Relaxed crystal structures

SrCrCl4 (I4/mcm), relaxed in r2SCAN+U+rVV10:
{"group": "I4/mcm", "cell": {"a": 6.861, "c": 12.937}, "sites": [["Sr", "4a", 0, 0, 0.25], ["Cr", "4d", 0, 0.5, 0], ["Cl", "16l", 0.1765, 0.6765, 0.1275]]}

BeCrCl4 (I4/mcm), relaxed in r2SCAN+U+rVV10:
{"group": "I4/mcm", "cell": {"a": 7.286, "c": 12.158}, "sites": [["Be", "4b", 0, 0.5, 0.25], ["Cr", "4d", 0, 0.5, 0], ["Cl", "16l", 0.1527, 0.6527, 0.1433]]}

BaCrCl4 (I4/mcm), relaxed in r2SCAN+U+rVV10:
{"group": "I4/mcm", "cell": {"a": 7.119, "c": 13.277}, "sites": [["Ba", "4a", 0, 0, 0.25], ["Cr", "4d", 0, 0.5, 0], ["Cl", "16l", 0.1701, 0.6701, 0.124]]}

AlCrCl6 (R3), relaxed in r2SCAN+U+rVV10:
{"group": "R3", "cell": {"a": 5.949, "c": 17.328}, "sites": [["Cr", "3a", 0, 0, 0.3335], ["Al", "3a", 0, 0, 0.6666], ["Cl", "9b", 0.6633, -0.0237, 0.2567], ["Cl", "9b", 0.329, 0.0195, 0.7434]]}

CaCrCl4 (I4/mcm), relaxed in r2SCAN+U+rVV10:
{"group": "I4/mcm", "cell": {"a": 6.649, "c": 12.68}, "sites": [["Ca", "4a", 0, 0, 0.25], ["Cr", "4d", 0, 0.5, 0], ["Cl", "16l", 0.1815, 0.6815, 0.1304]]}
